Relaxed point defects in Co5Ga (C2/m)

Each is one defect in a periodic cell, named by the atoms that it adds and removes. Nearby atoms may have rearranged, and its site needn't be the most stable one. Unless it was free, the lattice is the bulk crystal's, which may come from another functional.

One interstitial H atom (Co30Ga6H, net moment 50.2 μB), relaxed in r2SCAN with the lattice free:
37
Lattice="-7.9846 0 0.0397 5.5854 -5.3563 -4.8018 -5.5854 -5.3563 4.8018" pbc="T T T"
Co -0.017 -5.369 -4.043
Co 2.4 -5.37 -3.25
Ga 0.816 -7.16 -2.42
Ga -3.189 -5.376 -2.402
Ga 0.807 -3.589 -2.42
Co -4.778 -7.16 -1.571
Co -0.787 -5.374 -1.591
Co -4.782 -3.594 -1.572
Co -6.348 -8.944 -0.758
Co -2.361 -7.16 -0.772
Co -6.348 -5.377 -0.758
Co -2.364 -3.596 -0.78
Co -6.314 -1.804 -0.768
Co -3.983 -8.945 -0.01
Co 0.009 -7.16 -0.03
Co -3.983 -5.376 -0.01
Co 0.009 -3.624 -0.03
Co -3.983 -1.804 -0.01
H 0.009 -1.804 -0.03
Co -1.619 -8.944 0.737
Co -1.619 -5.377 0.737
Co -1.653 -1.804 0.748
Co -5.606 -7.16 0.751
Co -5.602 -3.596 0.759
Co -7.179 -8.947 1.571
Co -3.189 -7.16 1.55
Co -7.179 -5.374 1.571
Co -3.185 -3.594 1.551
Co -7.15 -1.804 1.615
Ga -8.783 -7.16 2.399
Ga -4.778 -5.376 2.381
Ga -8.774 -3.589 2.4
Co -6.403 -7.16 3.166
Co -10.367 -5.37 3.23
Co -6.373 -3.591 3.21
Co -7.95 -5.369 4.022
Co -5.576 -5.341 4.772

One interstitial O atom (Co60Ga12O, net moment 102.8 μB), relaxed in r2SCAN with the lattice free:
73
Lattice="-4.817 0 -9.556 10.4129 5.3678 4.7445 20.8257 0 9.4891" pbc="T T T"
Co 0.784 1.807 -6.386
Co -0.808 0.022 -5.562
Co 3.236 1.798 -5.558
Co 1.592 0.148 -4.794
Co 5.603 1.787 -4.796
Co 5.603 5.358 -4.796
Co 3.992 0.022 -4.025
Co 3.973 3.572 -4.036
Co 2.4 1.807 -3.201
Co 6.392 3.572 -3.239
Ga 0.797 0.015 -2.364
Ga 4.802 1.794 -2.405
Ga 8.766 3.572 -2.445
Co 11.098 3.572 -1.765
Co 3.214 0.02 -1.561
Co 7.198 1.777 -1.606
Co 13.776 3.572 -0.87
Co 5.63 0.002 -0.787
Co 9.605 1.755 -0.818
Co 5.627 3.572 -0.792
Co 12.005 1.629 -0.049
Co 4.001 1.799 -0.016
Co 7.983 3.572 -0.05
O 12.005 3.572 -0.049
Co 16.028 3.572 -0.048
Co 6.375 1.79 0.718
Co 14.405 1.755 0.72
Co 2.372 0.002 0.755
Co 10.235 3.572 0.771
Co 4.788 0.02 1.53
Co 8.797 1.765 1.525
Co 16.812 1.777 1.508
Co 16.812 5.367 1.508
Co 12.912 3.572 1.667
Ga 7.205 0.015 2.333
Ga 19.209 1.794 2.307
Ga 15.244 3.572 2.347
Ga 19.209 5.351 2.307
Ga 11.21 1.762 2.38
Ga 7.226 3.572 2.353
Co 17.619 3.572 3.14
Co 21.61 5.337 3.103
Co 9.617 0.012 3.188
Co 13.626 1.756 3.183
Co 9.63 3.572 3.187
Co 20.037 3.572 3.938
Co 24.062 5.346 3.931
Co 16.043 1.774 3.958
Co 12.042 3.572 4.001
Co 18.407 1.787 4.698
Co 14.414 3.572 4.729
Co 22.418 3.572 4.695
Co 18.407 5.358 4.698
Co 12.785 1.774 5.5
Co 20.774 1.798 5.46
Co 16.785 3.572 5.456
Co 20.774 5.346 5.46
Co 19.21 0.012 6.27
Co 15.201 1.756 6.275
Co 19.198 3.572 6.271
Co 23.226 5.337 6.288
Ga 17.618 1.762 7.077
Ga 21.601 3.572 7.105
Ga 25.627 5.351 7.084
Co 20.03 1.765 7.932
Co 24.021 3.572 7.915
Co 28.024 5.367 7.883
Co 22.452 1.79 8.74
Co 22.452 5.354 8.74
Co 24.827 5.345 9.473
Co 23.201 3.572 10.25
Co 27.201 5.354 10.207
Co 25.633 3.572 11.031

One interstitial Be atom (BeCo60Ga12, net moment 101.5 μB), relaxed in r2SCAN with the lattice free:
73
Lattice="-4.8361 0 -9.5504 10.4137 5.3719 4.7611 20.8275 0 9.5223" pbc="T T T"
Co 0.77 1.779 -6.353
Co -0.793 0.007 -5.541
Co 3.201 1.771 -5.542
Co 3.732 3.579 -3.991
Co 2.349 1.738 -3.22
Co 6.558 3.579 -3.067
Ga 4.817 1.827 -2.453
Ga 8.843 3.579 -2.398
Co 3.23 0.048 -1.582
Co 11.184 0.007 -1.592
Co 7.214 1.764 -1.563
Co 11.199 3.579 -1.596
Co 5.625 0.006 -0.776
Co 13.615 0.015 -0.781
Co 9.621 1.779 -0.78
Co 5.637 3.579 -0.758
Co 13.61 3.579 -0.799
Co 4.018 1.795 -0.021
Co 11.976 1.795 -0.02
Co 7.997 3.579 -0.021
Co 11.976 5.363 -0.02
Co 2.378 0.015 0.74
Co 10.369 0.006 0.735
Co 6.372 1.779 0.739
Co 14.341 1.812 0.727
Co 10.356 3.579 0.717
Co 14.341 5.346 0.727
Co 12.763 0.048 1.541
Co 8.78 1.764 1.522
Co 12.771 3.579 1.529
Co 4.81 0.007 1.551
Co 16.799 1.824 1.558
Co 16.799 5.334 1.558
Ga 19.204 1.793 2.344
Ga 19.204 5.365 2.344
Ga 11.177 1.827 2.412
Ga 7.151 3.579 2.357
Ga 15.175 3.579 2.367
Ga 11.177 5.331 2.412
Co 9.435 3.579 3.026
Co 17.627 0.022 3.198
Co 13.644 1.738 3.179
Co 17.601 3.579 3.189
Co 12.261 3.579 3.95
Co 16.039 1.78 3.985
Co 20.026 3.579 3.97
Co 18.41 1.808 4.741
Co 22.363 3.579 4.716
Co 18.41 5.35 4.741
Co 10.415 1.586 4.755
Be 10.415 3.579 4.755
Co 14.458 3.579 4.765
Co 16.786 0.007 5.5
Co 12.792 1.771 5.501
Co 20.782 1.78 5.496
Co 16.795 3.579 5.511
Co 19.194 0.022 6.283
Co 15.223 1.779 6.312
Co 19.22 3.579 6.292
Ga 17.617 1.793 7.137
Ga 21.646 3.579 7.114
Ga 25.644 5.331 7.069
Ga 17.617 5.365 7.137
Co 20.022 1.824 7.923
Co 20.022 5.334 7.923
Co 24.05 3.579 7.952
Co 22.48 1.812 8.754
Co 22.48 5.346 8.754
Co 20.829 0.2 9.516
Co 20.829 3.579 9.516
Co 24.845 5.363 9.501
Co 23.211 3.579 10.28
Co 25.622 3.579 11.077

One interstitial B atom (BCo60Ga12, net moment 100.7 μB), relaxed in r2SCAN with the lattice free:
73
Lattice="-4.8127 0 -9.5426 10.3876 5.3627 4.7452 20.7751 0 9.4904" pbc="T T T"
Co 0.785 1.782 -6.356
Co -0.785 0.004 -5.541
Co 3.204 1.766 -5.55
Co 3.819 3.573 -4.003
Co 2.366 1.756 -3.224
Co 6.468 3.573 -3.129
Ga 4.802 1.802 -2.433
Ga 8.789 3.573 -2.421
Co 3.211 0.028 -1.586
Co 11.172 0.001 -1.611
Co 7.194 1.768 -1.58
Co 11.171 3.573 -1.615
Co 5.614 0.001 -0.781
Co 13.591 0.017 -0.805
Co 9.603 1.78 -0.796
Co 5.626 3.573 -0.768
Co 13.59 3.573 -0.816
Co 4.002 1.789 -0.023
Co 11.962 1.789 -0.043
Co 7.982 3.573 -0.033
Co 11.962 5.357 -0.043
Co 2.373 0.017 0.739
Co 10.351 0.001 0.716
Co 6.362 1.78 0.731
Co 14.327 1.799 0.703
Co 10.339 3.573 0.702
Co 14.327 5.347 0.703
Co 4.792 0.001 1.546
Co 12.753 0.028 1.521
Co 8.77 1.768 1.515
Co 16.763 1.808 1.52
Co 12.755 3.573 1.509
Co 16.763 5.337 1.52
Ga 19.165 1.792 2.32
Ga 15.153 3.573 2.34
Ga 19.165 5.354 2.32
Ga 11.163 1.802 2.368
Ga 7.175 3.573 2.356
Ga 11.163 5.344 2.368
Co 9.497 3.573 3.064
Co 17.582 0.015 3.165
Co 13.599 1.756 3.159
Co 17.565 3.573 3.157
Co 12.145 3.573 3.938
Co 19.99 3.573 3.943
Co 16.001 1.782 3.964
Co 10.389 1.662 4.739
Co 18.37 1.799 4.713
B 10.389 3.573 4.739
Co 14.4 3.573 4.734
Co 22.34 3.573 4.692
Co 18.37 5.347 4.713
Co 16.749 0.004 5.476
Co 12.761 1.766 5.485
Co 20.738 1.782 5.461
Co 16.75 3.573 5.482
Co 19.158 0.015 6.26
Co 15.18 1.782 6.291
Co 19.174 3.573 6.268
Ga 17.574 1.792 7.105
Ga 21.587 3.573 7.085
Ga 25.577 5.344 7.057
Ga 17.574 5.354 7.105
Co 19.976 1.808 7.905
Co 23.984 3.573 7.916
Co 19.976 5.337 7.905
Co 22.412 1.799 8.722
Co 22.412 5.347 8.722
Co 20.776 0.121 9.484
Co 20.776 3.573 9.484
Co 24.777 5.357 9.468
Co 23.15 3.573 10.241
Co 25.569 3.573 11.04

One interstitial N atom (Co60Ga12N, net moment 99.9 μB), relaxed in r2SCAN with the lattice free:
73
Lattice="-4.8035 0 -9.5467 10.3709 5.3603 4.7458 20.7418 0 9.4916" pbc="T T T"
Co 0.787 1.798 -6.359
Co -0.794 0.026 -5.542
Co 3.203 1.789 -5.545
Co 1.581 0.065 -4.786
Co 5.571 1.784 -4.797
Co 5.571 5.351 -4.797
Co 3.957 0.026 -4.029
Co 3.949 3.567 -4.033
Co 2.376 1.798 -3.213
Co 6.373 3.567 -3.233
Ga 0.798 -0.001 -2.383
Ga 4.779 1.791 -2.402
Ga 8.771 3.567 -2.416
Co 11.115 3.567 -1.683
Co 3.194 0.009 -1.564
Co 7.173 1.781 -1.596
Co 7.173 5.354 -1.596
Co 9.577 1.748 -0.797
Co 5.603 3.567 -0.782
Co 13.657 3.567 -0.83
Co 11.952 1.709 -0.04
Co 3.983 1.792 -0.013
Co 7.96 3.567 -0.032
N 11.952 3.567 -0.04
Co 15.945 3.567 -0.048
Co 14.328 1.748 0.716
Co 6.348 1.783 0.73
Co 10.248 3.567 0.749
Co 4.773 0.009 1.539
Co 8.758 1.765 1.538
Co 16.731 1.781 1.516
Co 16.731 5.354 1.516
Co 12.789 3.567 1.603
Ga 19.126 1.791 2.322
Ga 15.134 3.567 2.336
Ga 19.126 5.343 2.322
Ga 7.168 -0.001 2.358
Ga 11.169 1.775 2.363
Ga 7.193 3.567 2.359
Co 21.529 5.337 3.133
Co 9.579 0.009 3.183
Co 13.564 1.765 3.182
Co 9.583 3.567 3.186
Co 17.532 3.567 3.152
Co 23.945 5.346 3.946
Co 15.972 1.776 3.967
Co 12.003 3.567 3.995
Co 19.956 3.567 3.953
Co 15.972 5.358 3.967
Co 18.333 1.784 4.716
Co 14.354 3.567 4.733
Co 22.323 3.567 4.706
Co 18.333 5.351 4.716
Co 12.736 1.776 5.5
Co 20.701 1.789 5.465
Co 16.705 3.567 5.472
Co 20.701 5.346 5.465
Co 12.736 5.358 5.5
Co 19.129 0.009 6.284
Co 15.144 1.765 6.284
Co 19.125 3.567 6.281
Co 23.118 5.337 6.278
Ga 17.539 1.775 7.104
Ga 21.515 3.567 7.107
Ga 25.521 5.343 7.09
Co 19.95 1.765 7.928
Co 23.921 3.567 7.918
Co 22.36 1.783 8.737
Co 22.36 5.351 8.737
Co 24.725 5.342 9.479
Co 23.105 3.567 10.249
Co 27.09 5.351 10.221
Co 25.529 3.567 11.04
